Relaxed structures from a DFT study of randomly placed H atoms on N sites in HfN (Fm-3m); 2.9 per 100 lattice sites, or 6% of the N sites

They can include metastable forms, forms that only their symmetry keeps from distorting, and reference structures, such as a clean host or a free molecule. Many lattices were held, and may come from another functional. Learned potentials proposed many of the starting structures, and made any amorphous part.

A periodic cell (6 H, 104 Hf and 98 N atoms), relaxed in PBEsol with the lattice free:
208
Lattice="6.7355 -8.9814 6.7372 -11.2222 -6.727 0.0085 4.4998 -6.7311 -11.2315" pbc="T T T"
N -4.476 -15.703 -8.985
N -2.238 -13.474 -8.99
Hf -4.47 -13.438 -8.966
Hf -0.001 -13.446 -8.968
N -4.49 -11.216 -8.977
Hf -2.242 -11.213 -9.012
N 0.018 -11.212 -8.993
Hf 2.251 -11.218 -8.986
N -2.227 -8.956 -8.977
Hf -0.003 -8.981 -8.977
N 2.248 -8.976 -8.98
Hf 4.494 -8.98 -8.981
Hf 2.258 -6.733 -8.985
N 4.511 -6.731 -8.975
N -0.002 -17.96 -6.77
N 2.27 -15.694 -6.761
N 6.749 -11.215 -6.752
N 2.252 -6.745 -6.754
Hf -2.221 -17.949 -6.72
Hf -4.472 -15.701 -6.733
N -2.243 -15.707 -6.742
Hf 0.02 -15.707 -6.736
N -4.492 -13.474 -6.731
Hf -2.223 -13.488 -6.733
N 0.026 -13.47 -6.748
Hf 2.235 -13.476 -6.731
N 4.49 -13.473 -6.731
Hf 6.746 -13.458 -6.741
N -6.714 -11.216 -6.741
Hf -4.503 -11.227 -6.743
H -2.231 -11.209 -6.728
Hf 0.024 -11.229 -6.741
N 2.251 -11.221 -6.736
Hf 4.507 -11.224 -6.742
N -4.493 -8.956 -6.74
Hf -2.231 -8.955 -6.739
N 0.025 -8.958 -6.74
Hf 2.251 -8.969 -6.739
N 4.496 -8.972 -6.732
Hf 0.016 -6.721 -6.72
Hf 4.49 -6.725 -6.737
Hf 2.253 -4.489 -6.743
N -0.002 -20.207 -4.489
Hf 2.259 -20.209 -4.478
N -2.246 -17.964 -4.483
Hf -0.015 -17.975 -4.483
H 2.271 -17.959 -4.491
Hf 4.523 -17.96 -4.481
N 6.75 -17.954 -4.492
N -4.478 -15.706 -4.48
Hf -2.243 -15.695 -4.488
H -0.003 -15.676 -4.486
Hf 2.281 -15.681 -4.486
N 4.514 -15.697 -4.486
Hf 6.745 -15.713 -4.488
N 8.981 -15.709 -4.493
Hf 11.23 -15.709 -4.491
Hf -4.474 -13.454 -4.488
N -2.253 -13.463 -4.477
N 2.265 -13.455 -4.489
Hf 4.492 -13.47 -4.485
N 6.748 -13.469 -4.492
Hf 8.997 -13.465 -4.496
Hf -0.003 -13.431 -4.49
Hf -6.714 -11.219 -4.474
N -4.496 -11.211 -4.473
Hf -2.227 -11.231 -4.483
N 0.018 -11.212 -4.471
Hf 2.248 -11.23 -4.487
N 4.502 -11.223 -4.485
Hf 6.749 -11.224 -4.5
N -6.709 -8.953 -4.492
Hf -4.481 -8.977 -4.486
N -2.245 -8.959 -4.475
Hf -0.004 -8.972 -4.499
N 2.251 -8.982 -4.489
Hf 4.49 -8.966 -4.489
N -0.014 -6.756 -4.488
N -4.475 -6.748 -4.48
Hf -2.241 -6.723 -4.497
Hf 2.249 -6.748 -4.487
N 4.518 -6.746 -4.492
Hf -0.014 -4.49 -4.487
H 2.251 -4.479 -4.492
Hf 0.023 -20.186 -2.251
N -4.462 -13.462 -2.262
Hf -2.224 -13.47 -2.254
Hf 2.241 -13.474 -2.275
N 4.504 -13.47 -2.256
N 2.254 -11.205 -2.26
Hf -6.74 -8.993 -2.253
N 4.494 -8.991 -2.268
Hf 0.015 -6.722 -2.261
Hf 4.486 -6.726 -2.276
Hf 0.016 -2.257 -2.262
N 0.002 -17.962 -2.211
Hf 2.253 -17.953 -2.216
Hf -2.22 -17.944 -2.248
Hf -4.491 -15.694 -2.225
N -2.249 -15.707 -2.226
Hf 0.025 -15.705 -2.225
N 2.269 -15.714 -2.229
Hf 4.477 -15.716 -2.246
N 6.732 -15.716 -2.232
N -0.006 -13.458 -2.246
Hf 6.742 -13.466 -2.243
N 8.992 -13.465 -2.244
N -6.721 -11.209 -2.242
Hf -4.5 -11.233 -2.225
N -2.239 -11.221 -2.247
Hf 0.018 -11.241 -2.237
Hf 4.491 -11.225 -2.229
N 6.744 -11.217 -2.24
N -8.974 -8.96 -2.223
N -4.493 -8.98 -2.249
Hf -2.241 -8.971 -2.242
N 0.014 -8.98 -2.249
Hf 2.263 -8.964 -2.229
N -6.735 -6.731 -2.24
Hf -4.485 -6.728 -2.249
N -2.234 -6.728 -2.248
N 2.234 -6.745 -2.245
Hf -2.24 -4.489 -2.247
N -0.006 -4.49 -2.23
Hf 2.257 -4.498 -2.217
Hf 0.004 -17.959 0.005
N -2.241 -17.94 -0.011
N -4.464 -15.726 0.009
Hf -2.236 -15.71 0.002
N -0.008 -15.726 -0.001
Hf 2.244 -15.731 -0.002
N 4.51 -15.72 -0.002
Hf -4.485 -13.455 0.001
N -2.24 -13.468 0
Hf 0.005 -13.459 0.004
H 2.237 -13.453 0.003
Hf 4.527 -13.465 -0.001
N 6.731 -13.467 -0.014
Hf -6.727 -11.207 -0.004
N -4.467 -11.203 0.008
Hf -2.242 -11.22 0.003
N -0.015 -11.202 0
Hf 2.249 -11.209 0.001
N 4.508 -11.209 0
Hf 6.743 -11.231 0.015
Hf -8.979 -8.992 -0.005
N -6.734 -8.972 0.007
Hf -4.486 -8.987 -0.005
N -2.237 -8.975 0.008
Hf 0.01 -8.983 0.002
N 2.236 -8.992 0.003
Hf 4.493 -8.995 -0.003
N -8.977 -6.733 0.01
Hf -6.731 -6.712 0.013
N -4.483 -6.737 0.007
Hf -2.25 -6.729 0.003
N 0 -6.735 -0.003
Hf 2.228 -6.723 -0.006
H 4.493 -6.716 0
N -6.723 -4.498 -0.001
Hf -4.494 -4.485 0.02
N -2.245 -4.489 -0.002
Hf 0.008 -4.486 -0.004
N 2.237 -4.478 0.001
Hf -2.238 -2.246 0.006
N -0.002 -2.237 -0.003
Hf -4.498 -15.703 2.238
N -2.241 -15.707 2.243
Hf -4.499 -11.237 2.245
Hf 0.017 -11.235 2.245
Hf 4.495 -11.232 2.23
N 6.72 -11.201 2.246
Hf 2.256 -8.972 2.231
N 0.006 -4.49 2.242
Hf 2.254 -4.508 2.248
Hf -2.238 -17.944 2.264
Hf 0.017 -15.703 2.252
N -4.468 -13.472 2.274
Hf -2.237 -13.451 2.254
N -0.012 -13.473 2.269
Hf 2.24 -13.467 2.258
N 4.507 -13.469 2.259
N -6.737 -11.197 2.272
N -2.242 -11.223 2.258
N 2.259 -11.201 2.265
Hf -6.728 -8.972 2.261
N -4.491 -8.973 2.259
Hf -2.246 -8.98 2.252
N 0.009 -8.979 2.255
N 4.488 -8.997 2.265
N -2.245 -6.734 2.26
Hf 0.009 -6.727 2.25
N 2.236 -6.745 2.259
Hf 4.491 -6.73 2.251
N -4.482 -15.709 4.49
Hf -2.242 -15.71 4.493
N -2.242 -13.48 4.488
N 2.243 -13.465 4.496
Hf -4.48 -13.448 4.506
Hf -0.004 -13.45 4.489
Hf -2.251 -11.213 4.5
N 0.011 -11.215 4.479
Hf 2.24 -11.226 4.491
N 4.495 -11.227 4.488
Hf -0.012 -8.988 4.504
N 2.242 -8.979 4.482
Hf 4.497 -8.98 4.494
N 4.495 -6.731 4.489

A periodic cell (6 H, 104 Hf and 98 N atoms), relaxed in PBEsol with the lattice free:
208
Lattice="-11.215 0.0002 -6.7243 -4.4967 8.9844 8.9835 4.498 8.9875 -8.986" pbc="T T T"
N -6.706 8.979 -13.464
Hf -4.498 8.987 -13.476
Hf -4.461 6.732 -11.224
N -6.718 6.757 -11.235
N -8.952 8.97 -11.195
Hf -6.727 8.992 -11.225
N -4.495 8.983 -11.205
Hf -2.229 8.989 -11.22
N 0.026 8.983 -11.209
Hf -8.971 11.24 -11.198
N -6.706 11.235 -11.21
Hf -4.474 11.229 -11.223
Hf -8.986 4.502 -8.975
H -6.726 4.506 -8.975
Hf -2.24 6.74 -8.984
N -8.978 6.76 -8.971
Hf -6.722 6.754 -8.969
N -4.468 6.759 -8.987
Hf -8.96 8.983 -8.964
N -6.729 8.967 -8.995
Hf -4.496 8.989 -8.97
N -2.237 8.986 -8.981
Hf 0.025 9.001 -8.973
N 2.269 8.973 -9
N -8.978 11.226 -8.988
Hf -6.719 11.247 -8.993
N -4.455 11.227 -8.991
Hf -2.231 11.229 -8.981
Hf -8.962 13.438 -8.962
N -6.718 13.49 -8.991
Hf -6.733 13.511 -6.761
Hf -11.209 0.003 -6.725
N -11.194 2.242 -6.736
Hf -8.956 2.245 -6.728
N -6.733 2.24 -6.73
N -8.988 4.491 -6.719
Hf -6.719 4.479 -6.706
N -4.46 4.494 -6.724
Hf -2.243 4.487 -6.724
Hf -8.955 6.734 -6.736
Hf -4.498 6.734 -6.741
N -2.243 6.738 -6.735
Hf 0.01 6.75 -6.728
N 2.255 6.74 -6.735
N -6.725 6.753 -6.713
Hf -11.21 8.988 -6.724
N -8.987 8.977 -6.732
Hf -6.729 8.973 -6.729
N -4.459 8.972 -6.735
Hf -2.231 8.991 -6.721
N -0.008 8.971 -6.742
Hf 2.241 8.979 -6.735
N -11.206 11.235 -6.725
Hf -8.974 11.249 -6.713
H -6.727 11.234 -6.745
Hf -4.494 11.244 -6.721
N -2.24 11.232 -6.738
Hf 0.01 11.229 -6.737
H 2.241 11.241 -6.746
Hf -11.196 13.483 -6.745
N -8.993 13.484 -6.731
N -4.457 13.495 -6.743
Hf -2.241 13.48 -6.736
Hf -8.95 15.718 -6.684
N -6.723 15.728 -6.744
Hf -11.194 2.248 -4.49
N -8.984 2.255 -4.483
Hf -6.717 2.273 -4.491
N -4.475 2.257 -4.482
N -11.204 4.501 -4.469
Hf -8.974 4.485 -4.489
N -6.736 4.495 -4.486
Hf -4.489 4.484 -4.496
N -2.233 4.49 -4.485
Hf 0.022 4.496 -4.493
Hf -11.222 6.728 -4.48
N -8.973 6.744 -4.486
Hf -6.721 6.749 -4.489
N -4.483 6.743 -4.489
Hf -2.236 6.74 -4.489
N 0.003 6.745 -4.486
Hf 2.244 6.733 -4.482
N -11.211 8.978 -4.47
Hf -8.954 9 -4.496
N -6.731 8.967 -4.465
Hf -4.5 9.005 -4.501
N -2.243 8.986 -4.486
Hf 0.025 8.995 -4.509
Hf -11.209 11.233 -4.476
N -9.001 11.219 -4.466
Hf -6.727 11.198 -4.458
N -4.453 11.221 -4.472
Hf -2.245 11.23 -4.493
N -0.019 11.238 -4.474
N -11.205 13.485 -4.48
Hf -8.973 13.471 -4.494
H -6.732 13.538 -4.476
Hf -4.491 13.47 -4.493
N -2.242 13.479 -4.49
Hf 0.039 13.477 -4.494
Hf -11.206 15.733 -4.486
N -8.992 15.722 -4.479
Hf -6.726 15.733 -4.487
N -4.458 15.721 -4.492
N 0.003 8.99 -2.251
Hf -4.503 11.242 -2.258
N -0.009 13.472 -2.253
Hf -4.514 15.726 -2.265
Hf -4.495 2.234 -2.243
N -2.242 2.249 -2.244
Hf 0.01 2.238 -2.236
N -6.736 2.26 -2.23
N -13.459 4.496 -2.226
Hf -11.241 4.49 -2.236
N -8.979 4.486 -2.233
Hf -6.716 4.486 -2.232
N -4.48 4.487 -2.247
Hf -2.256 4.498 -2.235
N 0.002 4.488 -2.244
N -11.205 6.739 -2.249
Hf -8.977 6.735 -2.237
N -6.738 6.734 -2.244
Hf -4.491 6.74 -2.235
N -2.237 6.741 -2.243
Hf 0.009 6.735 -2.248
Hf -11.235 8.985 -2.232
N -8.981 8.993 -2.24
Hf -6.724 8.984 -2.241
N -4.484 8.994 -2.247
Hf -2.248 8.984 -2.244
N -11.214 11.214 -2.243
N -6.734 11.213 -2.221
N -2.243 11.23 -2.244
Hf 0.014 11.245 -2.249
Hf -8.969 11.25 -2.246
Hf -11.218 13.476 -2.248
N -8.977 13.481 -2.246
Hf -6.732 13.482 -2.225
N -4.473 13.482 -2.232
Hf -2.245 13.477 -2.244
N -6.731 15.728 -2.222
N -2.242 15.723 -2.247
Hf -0.005 15.726 -2.245
N -4.511 2.249 -0.014
Hf -2.255 2.246 -0.012
Hf -8.999 4.482 0.025
N -6.736 4.491 0.001
Hf -4.468 4.481 0.013
N -2.233 4.508 -0.012
Hf -0.006 4.482 0.008
H -13.463 6.748 0.018
Hf -11.193 6.729 0.01
N -8.974 6.738 0.016
Hf -6.724 6.738 0.005
N -4.498 6.733 0.012
Hf -2.257 6.735 -0.007
N -0.001 6.736 0
Hf -13.466 9.002 0.018
N -11.211 8.998 0.011
Hf -8.985 8.99 0.015
N -6.732 8.984 0.002
Hf -4.477 8.985 0.004
N -2.235 8.981 0.001
N -13.472 11.217 0.01
Hf -11.216 11.201 0.013
N -8.963 11.219 0.004
Hf -6.732 11.234 0.011
N -4.493 11.23 -0.009
Hf -2.261 11.234 0.005
Hf -8.96 13.481 0.005
N -6.738 13.477 -0.001
Hf -4.476 13.475 -0.005
N -2.232 13.485 0.006
N -4.489 15.727 -0.002
Hf -2.247 15.732 -0.001
N -0.005 15.728 0.012
Hf -2.253 4.511 2.241
N -6.743 6.741 2.249
N -2.239 6.738 2.249
Hf -11.226 8.986 2.217
N -8.968 8.982 2.242
Hf -2.261 9.002 2.245
N -6.742 11.232 2.243
N -2.23 11.23 2.247
N -4.499 13.487 2.245
N -4.513 4.504 2.256
Hf -9.013 6.728 2.273
Hf -4.476 6.732 2.251
N -13.48 8.996 2.258
Hf -6.737 8.986 2.255
N -4.502 8.981 2.254
Hf -9 11.239 2.255
Hf -4.477 11.232 2.252
Hf -2.26 13.463 2.253
Hf -6.738 6.741 4.497
N -4.511 6.732 4.478
Hf -2.248 6.732 4.47
H -11.226 8.962 4.502
Hf -8.967 8.983 4.495
N -6.733 8.985 4.504
Hf -4.467 8.973 4.499
N -2.246 9 4.48
Hf -6.746 11.229 4.48
N -4.497 11.228 4.502
Hf -2.248 11.238 4.492
N -2.251 13.477 4.48
Hf -6.745 8.981 6.743
N -4.513 8.996 6.739

A periodic cell (6 H, 104 Hf and 98 N atoms), relaxed in PBEsol with the lattice free:
208
Lattice="0.0003 -8.9781 8.9759 -4.4958 8.9913 8.9889 -13.4628 -2.2414 -2.2413" pbc="T T T"
N -13.469 -2.236 0.002
Hf -11.214 -2.245 0.001
N -8.973 -2.236 0.001
N -11.222 0.001 0.004
N -6.731 0.002 0.008
N -2.239 0.001 0.006
N -13.467 -4.47 2.236
N -8.979 -4.493 2.248
Hf -6.725 -4.47 2.244
N -11.22 -2.242 2.249
Hf -8.968 -2.244 2.244
N -6.742 -2.231 2.239
Hf -4.488 -2.245 2.238
N -2.234 -2.244 2.231
N -13.47 0 2.246
N -8.975 0.01 2.245
N -4.489 0.011 2.219
Hf -11.221 -4.493 2.254
Hf -13.474 -2.245 2.257
Hf -0.009 -2.245 2.259
Hf -11.218 0.008 2.252
Hf -6.717 0.007 2.269
Hf -2.267 0 2.278
N -6.741 2.232 2.255
Hf -13.468 2.25 2.268
H -13.468 -6.715 4.49
Hf -11.205 -6.729 4.49
N -8.971 -6.734 4.491
Hf -6.714 -6.721 4.496
Hf -13.468 -4.471 4.491
N -11.207 -4.468 4.49
Hf -8.976 -4.486 4.499
N -6.748 -4.502 4.486
Hf -4.484 -4.513 4.492
N -2.243 -4.502 4.479
N -13.472 -2.236 4.501
Hf -11.234 -2.245 4.494
N -8.973 -2.237 4.494
Hf -6.743 -2.248 4.497
H -4.495 -2.197 4.491
Hf -2.22 -2.245 4.499
N -15.704 0 4.51
Hf -13.47 0.025 4.496
N -11.221 -0.002 4.496
Hf -8.974 0.007 4.492
N -6.755 0.005 4.499
Hf -4.491 0.01 4.49
N -2.228 0 4.494
Hf -15.715 2.244 4.49
Hf -11.239 2.246 4.493
H -4.494 2.228 4.494
N -13.475 2.258 4.496
N -8.975 2.259 4.493
Hf -6.751 2.255 4.488
Hf -2.235 2.254 4.49
N -15.722 4.503 4.504
Hf -13.467 4.492 4.498
N -11.213 4.498 4.504
N -6.75 4.498 4.505
N -13.467 -8.988 6.745
Hf -11.223 -8.967 6.73
N -8.973 -8.971 6.733
N -11.204 -6.734 6.746
Hf -8.978 -6.716 6.746
N -6.733 -6.745 6.724
Hf -4.48 -6.724 6.722
Hf -11.227 -4.495 6.73
N -8.989 -4.481 6.728
Hf -6.725 -4.479 6.704
N -4.472 -4.505 6.747
Hf -2.278 -4.484 6.721
Hf -13.459 -2.239 6.74
N -11.21 -2.24 6.733
N -6.742 -2.221 6.733
N -2.257 -2.227 6.744
Hf -15.707 0.012 6.738
N -13.474 0.001 6.746
Hf -11.235 0.011 6.743
N -8.977 0.004 6.748
Hf -6.714 0.001 6.719
Hf -2.26 -0.002 6.712
Hf -13.463 2.248 6.731
Hf -8.979 2.248 6.734
N -15.716 2.258 6.745
N -11.215 2.256 6.741
Hf -15.705 4.504 6.749
N -13.474 4.498 6.742
N -8.979 4.499 6.741
Hf -6.723 4.495 6.727
N -11.219 6.75 6.749
Hf -13.456 -6.728 6.753
N -2.254 -6.725 6.754
N -13.47 -4.464 6.753
Hf -4.494 -2.252 6.772
Hf -8.961 -2.249 6.753
N -4.485 0.005 6.767
N -6.751 2.251 6.752
Hf -4.496 2.258 6.753
Hf -11.237 4.505 6.751
N -4.488 4.52 6.754
N -6.74 6.728 6.763
Hf -6.736 -2.213 8.95
Hf -13.468 -8.963 8.975
Hf -8.979 -8.966 8.976
Hf -4.486 -8.971 8.98
Hf 0.001 -8.965 8.962
N -13.472 -6.723 8.985
Hf -11.221 -6.726 8.974
N -8.99 -6.738 8.982
Hf -6.731 -6.743 8.982
N -4.471 -6.743 8.975
Hf -2.241 -6.72 8.972
Hf -13.463 -4.487 8.98
N -11.208 -4.48 8.982
Hf -8.976 -4.476 8.989
H -6.735 -4.49 8.965
Hf -4.478 -4.473 8.993
N -2.265 -4.488 8.99
Hf -15.713 -2.23 8.992
N -13.471 -2.236 8.983
Hf -11.224 -2.237 8.981
N -9.007 -2.226 8.974
N -4.463 -2.223 8.968
Hf -2.242 -2.246 8.969
N -15.723 0.016 8.987
Hf -13.47 0.013 8.991
N -11.215 0.017 8.983
Hf -8.962 -0.014 9.001
N -6.74 0.021 8.964
Hf -4.512 -0.011 8.992
N -2.255 0.004 8.97
Hf -6.735 2.247 8.987
N -4.486 2.247 8.99
Hf -15.708 2.259 8.998
N -13.471 2.257 8.983
Hf -11.233 2.26 8.987
N -8.985 2.25 8.99
N -15.718 4.504 8.995
Hf -13.466 4.505 8.991
N -11.222 4.501 8.994
Hf -8.985 4.506 8.997
N -6.74 4.493 8.985
Hf -4.496 4.497 8.972
Hf -11.231 6.735 8.997
Hf -6.74 6.746 8.992
N -8.989 6.753 8.984
N -4.49 6.75 8.986
N -15.703 -6.715 11.228
N -11.213 -6.726 11.223
Hf -8.954 -6.711 11.217
Hf -4.5 -6.712 11.197
N -2.241 -6.733 11.206
Hf -15.714 -4.487 11.228
N -13.467 -4.479 11.226
Hf -11.221 -4.478 11.228
N -9.001 -4.492 11.241
N -4.465 -4.476 11.227
Hf -2.262 -4.492 11.235
N -15.723 -2.233 11.237
Hf -13.467 -2.224 11.232
N -11.21 -2.237 11.232
Hf -8.977 -2.237 11.233
H -6.732 -2.224 11.227
Hf -4.496 -2.245 11.233
N -2.26 -2.24 11.221
Hf -15.72 0.02 11.237
N -13.467 0.014 11.232
Hf -11.216 0.001 11.223
N -9.006 0.024 11.215
Hf -6.738 0.035 11.212
N -4.465 0.017 11.215
Hf -8.969 2.243 11.247
N -15.706 2.262 11.225
Hf -13.48 2.254 11.233
N -11.225 2.261 11.238
N -6.736 2.277 11.211
N -8.985 4.476 11.221
N -4.495 4.495 11.228
Hf -6.726 -4.522 11.259
Hf -4.511 2.236 11.262
Hf -6.75 4.512 11.255
Hf -8.962 -4.465 13.454
Hf -4.502 -4.442 13.463
Hf -6.736 -2.26 13.507
Hf -15.717 -2.222 13.479
N -13.464 -2.24 13.474
Hf -11.217 -2.237 13.475
N -9.008 -2.248 13.484
N -4.467 -2.244 13.479
N -15.706 0.008 13.48
Hf -13.492 0.011 13.479
N -11.223 0.018 13.473
Hf -8.985 -0.005 13.465
H -6.735 0.04 13.493
Hf -4.491 0.014 13.469
N -8.995 2.267 13.484
Hf -6.735 2.286 13.485
N -4.482 2.251 13.465
Hf -4.499 4.499 13.456
N -15.718 -2.226 15.723
Hf -13.472 -2.229 15.72
Hf -8.97 -2.224 15.691
Hf -4.507 -2.239 15.695
Hf -11.221 0.013 15.718
N -8.996 0.019 15.732
Hf -6.74 0.023 15.731
N -4.482 0.005 15.728
Hf -4.497 2.227 15.706
